Relaxed point defects in Mg4MnTe4Se (I-4)

Each is one defect in a periodic cell, named by the atoms that it adds and removes. Nearby atoms may have rearranged, and its site needn't be the most stable one. Unless it was free, the lattice is the bulk crystal's, which may come from another functional.

One Mn vacancy (Mg24Mn5Se6Te24, net moment 3 μB), relaxed in r2SCAN+rVV10:
59
Lattice="-9.9682 0 0 0 9.9682 0 0 0 -18.9436" pbc="T T T"
Mg -1.862 3.903 -18.831
Mg -8.106 6.065 -18.831
Te -8.151 0.893 -17.44
Te -4.066 2.931 -17.367
Se 0 4.984 -17.378
Te -5.903 7.037 -17.367
Te -1.817 9.075 -17.44
Mg -9.044 3.044 -15.931
Mg -0.925 6.924 -15.931
Mn -4.984 4.984 -15.83
Mg -3.059 0.908 -15.707
Mg -6.909 9.061 -15.707
Te -6.986 3.987 -14.278
Te -2.982 5.981 -14.278
Se -4.984 0 -14.227
Te -1.001 2.022 -14.182
Te -8.967 7.946 -14.182
Mg -5.918 1.906 -12.757
Mg -4.05 8.062 -12.757
Mn 0 0 -12.648
Mg -1.909 4.062 -12.532
Mg -8.059 5.906 -12.532
Te -7.959 0.993 -11.086
Te -2.009 8.975 -11.086
Te -3.998 2.983 -11.035
Se 0 4.984 -11.048
Te -5.97 6.985 -11.035
Mg -9.028 3.075 -9.572
Mg -0.94 6.893 -9.572
Mn -4.984 4.984 -9.472
Mg -3.075 0.94 -9.371
Mg -6.893 9.028 -9.371
Se -4.984 0 -7.896
Te -0.993 2.009 -7.858
Te -6.985 3.998 -7.908
Te -2.983 5.97 -7.908
Te -8.975 7.959 -7.858
Mg -5.906 1.909 -6.412
Mg -4.062 8.059 -6.412
Mn 0 0 -6.295
Mg -1.906 4.05 -6.186
Mg -8.062 5.918 -6.186
Te -7.946 1.001 -4.762
Te -2.022 8.967 -4.762
Te -3.987 2.982 -4.665
Se 0 4.984 -4.716
Te -5.981 6.986 -4.665
Mg -9.061 3.059 -3.236
Mg -0.908 6.909 -3.236
Mn -4.984 4.984 -3.113
Mg -3.044 0.925 -3.013
Mg -6.924 9.044 -3.013
Se -4.984 0 -1.565
Te -7.037 4.066 -1.576
Te -2.931 5.903 -1.576
Te -0.893 1.817 -1.503
Te -9.075 8.151 -1.503
Mg -6.065 1.862 -0.113
Mg -3.903 8.106 -0.113
